Relaxed crystal structures

TaW7 (Im-3m), relaxed in BEEF-vdW:
{"group": "Im-3m", "cell": {"a": 6.395}, "sites": [["Ta", "2a", 0, 0, 0], ["W", "6b", 0, 0.5, 0.5], ["W", "8c", 0.25, 0.25, 0.25]]}

WO3 (Pm-3m), no spin, relaxed in r2SCAN:
{"group": "Pm-3m", "cell": {"a": 3.796}, "sites": [["W", "1a", 0, 0, 0], ["O", "3d", 0.5, 0, 0]]}
